Relaxed structures from a DFT study of interstitial B at the Σ5 (210)[001] symmetric tilt grain boundary in L12 Al3Sc

They can include metastable forms and reference structures, such as a clean host or a free molecule. Learned potentials proposed many of the starting structures, and made any amorphous part.

A periodic cell (Al126BSc42), relaxed in r2SCAN with the first 24 atoms held:
169
Lattice="12.2598 0 0 0 9.1379 0 0 0 26.415" pbc="T T T"
Al 2.043 1.541 0.216
Al 6.13 1.541 0.216
Al 10.217 1.541 0.216
Sc 0 8.482 0.871
Sc 4.087 8.482 0.871
Sc 8.173 8.482 0.871
Al 2.043 4.019 1.262
Al 6.13 4.019 1.262
Al 10.217 4.019 1.262
Al 0 2.273 1.929
Al 4.087 2.273 1.929
Al 8.173 2.273 1.929
Al 0 6.841 24.487
Al 4.087 6.841 24.487
Al 8.173 6.841 24.487
Al 2.043 8.588 25.153
Al 6.13 8.588 25.153
Al 10.217 8.588 25.153
Sc 0 3.913 25.544
Sc 4.087 3.913 25.544
Sc 8.173 3.913 25.544
Al 2.043 6.11 26.199
Al 6.13 6.11 26.199
Al 10.217 6.11 26.199
Al 2.049 6.955 2.245
Al 6.131 6.95 2.248
Al 10.215 6.955 2.246
Al 2.046 0.488 2.853
Al 6.13 0.488 2.854
Al 10.215 0.489 2.853
Sc 0 5.065 2.936
Sc 4.091 5.058 2.949
Sc 8.169 5.059 2.948
Al 0 7.836 3.814
Al 4.087 7.829 3.82
Al 8.172 7.828 3.82
Al 2.048 3.24 3.862
Al 6.128 3.242 3.881
Al 10.208 3.24 3.862
Sc 4.093 1.426 4.731
Sc 8.163 1.426 4.731
Sc 12.259 1.439 4.722
Al 2.048 5.981 4.789
Al 6.13 5.968 4.802
Al 10.209 5.98 4.789
Al 12.257 4.185 5.633
Al 2.046 8.741 5.632
Al 6.128 8.736 5.644
Al 10.212 8.742 5.632
Al 4.096 4.167 5.692
Al 8.159 4.167 5.692
Al 2.071 2.344 6.563
Al 6.128 2.343 6.603
Al 10.186 2.345 6.563
Sc 4.094 6.917 6.592
Sc 8.163 6.918 6.592
Sc 12.259 6.921 6.587
Al -0.001 0.536 7.443
Al 4.097 0.529 7.487
Al 8.161 0.529 7.487
Al 2.066 5.109 7.535
Al 10.192 5.11 7.534
Al 6.129 5.086 7.551
Sc -0.001 3.298 8.269
Al 2.043 7.861 8.371
Al 6.128 7.858 8.398
Al 10.214 7.862 8.371
Sc 4.102 3.259 8.463
Sc 8.155 3.261 8.463
Al 2.058 1.47 9.245
Al 10.2 1.471 9.244
Al 6.129 1.452 9.363
Al 4.095 6.002 9.38
Al 8.161 6.003 9.38
Al 12.258 6.007 9.356
Sc 4.053 8.772 10.226
Sc 8.202 8.772 10.224
Sc 12.258 8.839 10.201
Al 2.067 4.231 10.318
Al 10.189 4.231 10.315
Al 6.128 4.171 10.355
Al 12.258 2.66 10.799
Al 2.03 6.895 10.959
Al 6.127 6.871 10.961
Al 10.222 6.895 10.959
Al 8.269 2.347 11.35
Al 3.987 2.347 11.35
Al 2.005 0.487 12.032
Al 6.129 0.547 11.962
Al 10.248 0.482 12.031
B 12.256 1.224 12.242
Sc 8.151 5.273 12.349
Sc 4.11 5.276 12.351
Sc 12.257 5.438 12.388
Al 1.436 2.893 13.038
Al 10.795 2.893 13.029
Al 6.124 3.025 12.978
Al 2.096 7.48 13.512
Al 10.161 7.478 13.514
Al 6.127 7.553 13.457
Sc 4.089 0.541 14.12
Sc 8.168 0.539 14.121
Sc 12.255 0.391 14.35
Al 2.089 4.972 14.471
Al 10.171 4.971 14.473
Al 6.13 5.062 14.51
Al -0.001 6.715 15.191
Al 4.103 6.774 15.184
Al 8.151 6.773 15.184
Al 2.074 2.136 15.475
Al 10.184 2.137 15.475
Al 6.129 2.151 15.462
Al 2.082 8.586 16.149
Al 6.13 8.605 16.096
Sc 0 3.988 16.151
Sc 4.103 4.039 16.239
Sc 8.155 4.04 16.24
Al 10.176 8.586 16.151
Al 4.098 1.278 17.065
Al 8.159 1.276 17.065
Al 12.258 1.286 17.122
Al 2.04 5.854 17.102
Al 6.129 5.872 17.132
Al 10.22 5.853 17.104
Al 2.037 3.143 18.04
Al 10.221 3.142 18.041
Sc 4.093 7.687 17.989
Sc 8.165 7.687 17.989
Sc 12.258 7.688 17.97
Al 6.129 3.142 18.051
Al 2.043 0.393 18.894
Al 6.129 0.398 18.884
Al 10.214 0.392 18.895
Al -0.001 4.962 18.92
Al 4.081 4.971 18.946
Al 8.174 4.97 18.947
Sc -0.001 2.236 19.848
Sc 4.085 2.236 19.834
Sc 8.172 2.236 19.834
Al 2.037 6.797 19.83
Al 6.128 6.805 19.84
Al 10.219 6.798 19.831
Al 4.084 8.638 20.728
Al 8.175 8.638 20.728
Al 12.258 8.631 20.725
Al 2.041 4.073 20.784
Al 6.129 4.074 20.79
Al 10.216 4.072 20.784
Al 2.044 1.319 21.618
Al 6.129 1.322 21.62
Al 10.214 1.319 21.619
Sc 4.082 5.919 21.687
Sc 8.175 5.919 21.686
Sc 12.258 5.916 21.686
Al 2.039 7.738 22.546
Al 6.128 7.741 22.546
Al 10.216 7.739 22.545
Al -0.001 3.196 22.6
Al 4.086 3.197 22.6
Al 8.172 3.197 22.6
Sc 0 0.437 23.445
Sc 4.085 0.438 23.446
Sc 8.173 0.438 23.445
Al 2.039 5.008 23.565
Al 6.127 5.009 23.564
Al 10.214 5.008 23.565
Al 2.043 2.336 24.168
Al 6.129 2.339 24.169
Al 10.215 2.337 24.168

A slab (Al126BSc42), relaxed in r2SCAN with the first 24 atoms held:
169
Lattice="12.2598 0 0 0 9.1379 0 0 0 38.92" pbc="T T F"
Al 0.001 6.84 17.536
Al 4.088 6.84 17.536
Al 8.174 6.84 17.536
Al 2.044 8.568 18.208
Al 6.131 8.568 18.208
Al 10.217 8.568 18.208
Sc 0.001 3.914 18.576
Sc 4.088 3.914 18.576
Sc 8.174 3.914 18.576
Al 2.044 6.105 19.265
Al 6.131 6.105 19.265
Al 10.217 6.105 19.265
Al 2.044 1.536 19.653
Al 6.131 1.536 19.653
Al 10.217 1.536 19.653
Sc 0.001 8.483 20.342
Sc 4.088 8.483 20.342
Sc 8.174 8.483 20.342
Al 2.044 3.999 20.71
Al 6.131 3.999 20.71
Al 10.217 3.999 20.71
Al 0.001 2.271 21.382
Al 4.088 2.271 21.382
Al 8.174 2.271 21.382
Al 2.039 7.724 6.491
Al 6.126 7.724 6.491
Al 10.212 7.724 6.491
Sc 4.084 0.467 7.272
Sc 8.17 0.467 7.273
Sc 12.257 0.467 7.272
Al 2.038 5.137 7.479
Al 6.125 5.136 7.479
Al 10.212 5.137 7.479
Al 4.083 6.814 8.111
Al 8.17 6.814 8.111
Al 12.256 6.815 8.111
Al 2.042 2.313 8.267
Al 6.128 2.313 8.267
Al 10.215 2.313 8.267
Al 2.041 8.661 9.119
Al 6.127 8.661 9.119
Al 10.214 8.661 9.119
Sc 4.084 4.133 9.238
Sc 8.171 4.133 9.238
Sc 12.257 4.133 9.238
Al 4.084 1.382 10.037
Al 8.171 1.382 10.037
Al 12.257 1.382 10.037
Al 2.04 5.969 10.127
Al 6.127 5.969 10.127
Al 10.213 5.969 10.127
Al 2.041 3.202 11.014
Al 6.128 3.202 11.014
Al 10.214 3.202 11.014
Sc 4.084 7.792 11.018
Sc 8.171 7.792 11.017
Sc 12.257 7.792 11.018
Al 2.042 0.479 11.906
Al 6.128 0.479 11.906
Al 10.215 0.48 11.906
Al 4.084 5.049 11.952
Al 8.171 5.049 11.951
Al 12.257 5.049 11.952
Sc 4.085 2.302 12.838
Sc 8.171 2.302 12.838
Sc 12.258 2.302 12.838
Al 2.042 6.869 12.859
Al 6.128 6.869 12.859
Al 10.215 6.869 12.859
Al 2.042 4.13 13.799
Al 6.128 4.131 13.799
Al 10.215 4.131 13.799
Al 4.084 8.698 13.765
Al 8.171 8.698 13.765
Al 12.258 8.698 13.766
Al 2.041 1.371 14.645
Al 6.127 1.372 14.645
Al 10.214 1.372 14.645
Sc 4.085 5.966 14.72
Sc 8.171 5.967 14.72
Sc 12.258 5.966 14.72
Al -0.001 3.234 15.619
Al 4.086 3.234 15.619
Al 8.173 3.234 15.619
Al 2.041 7.782 15.586
Al 6.128 7.782 15.586
Al 10.214 7.782 15.586
Sc 0 0.469 16.508
Sc 4.087 0.468 16.507
Sc 8.173 0.468 16.506
Al 2.043 5.038 16.596
Al 6.13 5.038 16.596
Al 10.216 5.038 16.596
Al 2.044 2.371 17.192
Al 6.131 2.371 17.192
Al 10.216 2.371 17.192
Al 2.043 6.941 21.727
Al 6.125 6.941 21.724
Al 10.221 6.941 21.724
Al 2.042 0.471 22.326
Al 6.125 0.471 22.321
Al 10.22 0.47 22.321
Sc 0.002 5.039 22.412
Sc 4.083 5.039 22.411
Sc 8.173 5.041 22.404
Al 2.041 3.219 23.338
Al 6.122 3.213 23.329
Al 10.219 3.213 23.329
Al 0.003 7.804 23.302
Al 4.082 7.804 23.302
Al 8.172 7.804 23.29
Sc 0.007 1.4 24.207
Sc 4.075 1.4 24.207
Sc 8.171 1.396 24.19
Al 2.04 5.941 24.278
Al 6.121 5.94 24.268
Al 10.22 5.94 24.268
Al 8.17 4.128 25.134
Al 2.041 8.702 25.139
Al 6.12 8.697 25.109
Al 10.222 8.698 25.111
Al 0.001 4.131 25.158
Al 4.08 4.131 25.158
Al 2.041 2.307 26.088
Al 6.118 2.297 26.051
Al 10.223 2.297 26.051
Sc 0.006 6.871 26.089
Sc 4.074 6.871 26.089
Sc 8.17 6.868 26.055
Al 8.169 0.473 26.932
Al 0 0.479 26.982
Al 4.079 0.479 26.981
Al 6.124 5.042 26.996
Al 10.217 5.043 26.998
Al 2.04 5.051 27.036
Sc 4.087 3.223 27.918
Sc 8.17 3.206 27.853
Sc 12.252 3.223 27.919
Al 2.039 7.752 27.939
Al 6.123 7.762 27.877
Al 10.216 7.763 27.877
Al 6.126 1.383 28.782
Al 10.212 1.382 28.782
Al 8.169 5.933 28.83
Al 2.04 1.416 28.863
Al 4.101 5.944 28.894
Al 12.237 5.945 28.894
Sc 8.169 8.687 29.605
Sc 4.087 8.682 29.697
Sc 12.252 8.681 29.699
Al 6.176 4.046 29.76
Al 10.162 4.046 29.759
Al 2.04 4.161 29.851
Al 6.19 6.896 30.591
Al 10.148 6.896 30.591
Al 8.168 2.197 30.713
Al 4.147 2.196 30.809
Al 12.188 2.197 30.809
Al 2.04 6.895 30.853
Al 6.167 0.506 31.448
Al 10.164 0.505 31.449
Al 2.036 0.559 31.465
Sc 8.168 4.996 31.619
Sc 4.32 5.011 31.676
Sc 12.016 5.013 31.677
B 2.039 5.101 31.9
Al 2.037 3.108 32.363
Al 6.249 3.021 32.451
Al 10.087 3.021 32.45

A slab (Al126BSc42), relaxed in r2SCAN with the first 24 atoms held:
169
Lattice="12.2598 0 0 0 9.1379 0 0 0 38.92" pbc="T T F"
Al 0.001 6.84 17.536
Al 4.088 6.84 17.536
Al 8.174 6.84 17.536
Al 2.044 8.568 18.208
Al 6.131 8.568 18.208
Al 10.217 8.568 18.208
Sc 0.001 3.914 18.576
Sc 4.088 3.914 18.576
Sc 8.174 3.914 18.576
Al 2.044 6.105 19.265
Al 6.131 6.105 19.265
Al 10.217 6.105 19.265
Al 2.044 1.536 19.653
Al 6.131 1.536 19.653
Al 10.217 1.536 19.653
Sc 0.001 8.483 20.342
Sc 4.088 8.483 20.342
Sc 8.174 8.483 20.342
Al 2.044 3.999 20.71
Al 6.131 3.999 20.71
Al 10.217 3.999 20.71
Al 0.001 2.271 21.382
Al 4.088 2.271 21.382
Al 8.174 2.271 21.382
Al 2.165 7.64 6.454
Al 10.086 7.64 6.453
Al 6.126 7.662 6.484
Sc 12.254 0.296 7.086
Sc 4.123 0.44 7.267
Sc 8.132 0.439 7.268
Al 2.094 5.119 7.495
Al 6.125 5.107 7.474
Al 10.159 5.119 7.496
B 12.257 2.334 7.987
Al 2.054 2.371 8.112
Al 10.201 2.373 8.109
Al 12.258 6.754 8.05
Al 4.122 6.803 8.174
Al 8.131 6.802 8.171
Al 6.128 2.292 8.266
Al 2.062 8.616 9.082
Al 6.127 8.633 9.129
Al 10.192 8.615 9.083
Sc 4.087 4.099 9.229
Sc 8.168 4.098 9.228
Sc 12.257 4.2 9.321
Al 4.067 1.363 10.036
Al 8.187 1.363 10.036
Al 12.258 1.359 9.961
Al 2.083 5.971 10.138
Al 6.127 5.959 10.13
Al 10.172 5.97 10.139
Al 2.064 3.201 11.023
Al 6.128 3.183 11.017
Al 10.192 3.201 11.023
Sc 4.095 7.792 11.041
Sc 8.159 7.793 11.041
Sc 12.257 7.769 10.983
Al 2.036 0.479 11.87
Al 6.128 0.479 11.906
Al 10.221 0.478 11.868
Al 4.091 5.041 11.955
Al 8.164 5.041 11.955
Al 12.257 5.063 11.992
Sc 4.083 2.292 12.838
Sc 8.172 2.292 12.838
Sc 12.258 2.303 12.803
Al 2.04 6.872 12.857
Al 6.128 6.86 12.865
Al 10.216 6.873 12.858
Al 12.258 8.703 13.741
Al 2.042 4.128 13.8
Al 6.128 4.127 13.798
Al 10.216 4.128 13.799
Al 4.084 8.698 13.773
Al 8.171 8.697 13.774
Al 2.037 1.371 14.634
Al 6.127 1.372 14.647
Al 10.219 1.37 14.634
Sc 4.085 5.967 14.722
Sc 8.171 5.966 14.722
Sc 12.257 5.974 14.727
Al -0.001 3.232 15.609
Al 4.083 3.233 15.618
Al 8.175 3.233 15.618
Al 2.042 7.785 15.584
Al 6.128 7.783 15.591
Al 10.213 7.785 15.584
Sc 0 0.467 16.499
Sc 4.085 0.471 16.51
Sc 8.175 0.471 16.509
Al 2.042 5.037 16.595
Al 6.129 5.039 16.599
Al 10.217 5.037 16.595
Al 2.039 2.37 17.189
Al 6.13 2.373 17.191
Al 10.22 2.369 17.189
Al 2.044 6.938 21.727
Al 6.13 6.938 21.727
Al 10.217 6.938 21.726
Al 2.043 0.467 22.323
Al 6.129 0.467 22.323
Al 10.215 0.467 22.322
Sc 0 5.035 22.413
Sc 4.087 5.035 22.413
Sc 8.173 5.035 22.413
Al 2.041 3.212 23.332
Al 6.128 3.211 23.332
Al 10.214 3.212 23.332
Al -0.001 7.8 23.3
Al 4.086 7.801 23.3
Al 8.172 7.801 23.3
Sc 4.085 1.395 24.199
Sc 8.171 1.395 24.199
Sc 12.258 1.395 24.198
Al 2.041 5.938 24.274
Al 6.127 5.938 24.274
Al 10.214 5.938 24.274
Al 2.042 8.697 25.12
Al 6.128 8.697 25.12
Al 10.214 8.697 25.12
Al 4.084 4.126 25.154
Al 8.17 4.126 25.154
Al 12.257 4.126 25.154
Al 2.041 2.296 26.06
Al 6.128 2.296 26.06
Al 10.214 2.296 26.06
Sc 4.084 6.867 26.081
Sc 8.171 6.867 26.081
Sc 12.257 6.867 26.081
Al 4.083 0.476 26.967
Al 8.17 0.476 26.967
Al 12.257 0.477 26.967
Al 2.041 5.045 27.013
Al 6.128 5.045 27.013
Al 10.214 5.045 27.013
Sc 4.083 3.219 27.901
Sc 8.17 3.219 27.902
Sc 12.256 3.219 27.901
Al 2.041 7.767 27.905
Al 6.127 7.767 27.905
Al 10.214 7.767 27.905
Al 2.039 1.396 28.792
Al 6.126 1.396 28.793
Al 10.213 1.396 28.793
Al 4.083 5.946 28.883
Al 8.17 5.946 28.883
Al 12.257 5.946 28.883
Sc 4.083 8.698 29.681
Sc 8.17 8.698 29.681
Sc 12.256 8.698 29.681
Al 2.04 4.088 29.8
Al 6.127 4.088 29.8
Al 10.213 4.088 29.8
Al 2.041 6.877 30.652
Al 6.128 6.877 30.652
Al 10.214 6.877 30.652
Al 4.082 2.241 30.808
Al 8.169 2.241 30.808
Al 12.256 2.241 30.808
Al 2.037 0.563 31.441
Al 6.124 0.563 31.441
Al 10.211 0.563 31.441
Sc 4.083 5.031 31.647
Sc 8.169 5.031 31.647
Sc 12.256 5.031 31.647
Al 2.038 3.149 32.428
Al 6.125 3.15 32.428
Al 10.211 3.149 32.428

A slab (Al126BSc42), relaxed in r2SCAN with the first 24 atoms held:
169
Lattice="12.2598 0 0 0 9.1379 0 0 0 38.92" pbc="T T F"
Al 0.001 6.84 17.536
Al 4.088 6.84 17.536
Al 8.174 6.84 17.536
Al 2.044 8.568 18.208
Al 6.131 8.568 18.208
Al 10.217 8.568 18.208
Sc 0.001 3.914 18.576
Sc 4.088 3.914 18.576
Sc 8.174 3.914 18.576
Al 2.044 6.105 19.265
Al 6.131 6.105 19.265
Al 10.217 6.105 19.265
Al 2.044 1.536 19.653
Al 6.131 1.536 19.653
Al 10.217 1.536 19.653
Sc 0.001 8.483 20.342
Sc 4.088 8.483 20.342
Sc 8.174 8.483 20.342
Al 2.044 3.999 20.71
Al 6.131 3.999 20.71
Al 10.217 3.999 20.71
Al 0.001 2.271 21.382
Al 4.088 2.271 21.382
Al 8.174 2.271 21.382
Al 1.445 7.472 6.332
Al 10.804 7.471 6.337
Al 6.128 7.699 6.492
B 12.256 5.678 6.888
Sc 4.027 0.406 7.255
Sc 8.232 0.405 7.254
Sc 12.257 0.558 7.342
Al 1.974 5.012 7.372
Al 10.281 5.008 7.373
Al 6.128 5.125 7.454
Al 3.988 6.768 7.991
Al 8.271 6.766 7.986
Al 6.13 2.31 8.185
Al 2.06 2.268 8.302
Al 10.198 2.269 8.303
Al -0.001 6.983 8.558
Al 2.036 8.679 9.139
Al 6.13 8.677 9.084
Al 10.221 8.678 9.14
Sc -0.001 4.147 9.197
Sc 4.045 4.131 9.193
Sc 8.211 4.13 9.192
Al 4.117 1.382 10.021
Al 8.14 1.38 10.022
Al 12.258 1.411 10.088
Al 6.128 5.952 10.077
Al 2.047 5.964 10.157
Al 10.21 5.964 10.158
Al 2.04 3.209 11.017
Al 6.128 3.196 10.97
Al 10.217 3.208 11.017
Sc 4.092 7.786 10.977
Sc 8.165 7.785 10.977
Sc 12.258 7.813 11.118
Al 2.061 0.488 11.91
Al 6.129 0.472 11.897
Al 10.197 0.488 11.911
Al 4.099 5.044 11.93
Al 8.157 5.044 11.929
Al 12.258 5.043 11.975
Sc 4.094 2.304 12.834
Sc 8.163 2.304 12.834
Al 6.128 6.865 12.835
Sc 12.258 2.306 12.861
Al 2.057 6.866 12.867
Al 10.2 6.867 12.867
Al 2.043 4.131 13.798
Al 6.128 4.13 13.784
Al 10.214 4.131 13.797
Al 4.09 8.696 13.753
Al 8.167 8.696 13.753
Al 12.258 8.709 13.794
Al 2.049 1.376 14.649
Al 6.128 1.368 14.636
Al 10.207 1.375 14.649
Sc 4.09 5.963 14.711
Sc 8.167 5.963 14.711
Sc 12.258 5.973 14.732
Al -0.001 3.238 15.627
Al 4.09 3.233 15.616
Al 8.169 3.233 15.617
Al 2.048 7.782 15.591
Al 6.128 7.782 15.576
Al 10.208 7.782 15.59
Sc 0 0.472 16.512
Sc 4.091 0.468 16.504
Sc 8.168 0.468 16.504
Al 2.046 5.04 16.598
Al 6.129 5.037 16.593
Al 10.213 5.039 16.596
Al 2.048 2.373 17.193
Al 6.13 2.371 17.192
Al 10.212 2.372 17.193
Al 2.043 6.939 21.726
Al 6.13 6.939 21.725
Al 10.217 6.939 21.726
Al 2.042 0.469 22.322
Al 6.129 0.468 22.322
Al 10.215 0.468 22.322
Sc 0 5.036 22.412
Sc 4.086 5.037 22.411
Sc 8.173 5.037 22.41
Al 2.041 3.213 23.332
Al 6.127 3.213 23.332
Al 10.214 3.213 23.332
Al -0.001 7.801 23.3
Al 4.086 7.801 23.299
Al 8.173 7.801 23.299
Sc 4.085 1.396 24.198
Sc 8.171 1.396 24.198
Sc 12.258 1.396 24.198
Al 2.04 5.939 24.273
Al 6.127 5.939 24.273
Al 10.214 5.939 24.273
Al 2.041 8.698 25.119
Al 6.128 8.698 25.119
Al 10.215 8.698 25.119
Al 4.084 4.127 25.152
Al 8.171 4.127 25.152
Al 12.257 4.127 25.153
Al 2.041 2.298 26.059
Al 6.128 2.298 26.059
Al 10.214 2.298 26.059
Sc 4.084 6.869 26.08
Sc 8.171 6.869 26.08
Sc 12.257 6.869 26.08
Al 4.083 0.478 26.966
Al 8.17 0.478 26.966
Al 12.257 0.478 26.966
Al 2.041 5.047 27.012
Al 6.127 5.047 27.012
Al 10.214 5.047 27.012
Sc 4.083 3.221 27.9
Sc 8.17 3.221 27.9
Sc 12.256 3.221 27.9
Al 2.04 7.769 27.904
Al 6.127 7.769 27.904
Al 10.214 7.769 27.904
Al 2.039 1.398 28.791
Al 6.126 1.398 28.791
Al 10.213 1.398 28.791
Al 4.083 5.949 28.881
Al 8.17 5.949 28.881
Al 12.257 5.949 28.881
Sc 4.083 8.7 29.679
Sc 8.17 8.7 29.679
Sc 12.256 8.7 29.68
Al 2.04 4.09 29.799
Al 6.127 4.09 29.799
Al 10.213 4.09 29.799
Al 2.041 6.88 30.651
Al 6.128 6.88 30.651
Al 10.214 6.88 30.651
Al 4.082 2.243 30.807
Al 8.169 2.243 30.807
Al 12.256 2.243 30.807
Al 2.037 0.565 31.439
Al 6.124 0.565 31.439
Al 10.211 0.565 31.439
Sc 4.083 5.034 31.645
Sc 8.169 5.034 31.645
Sc 12.256 5.034 31.646
Al 2.038 3.152 32.427
Al 6.125 3.152 32.427
Al 10.211 3.152 32.427
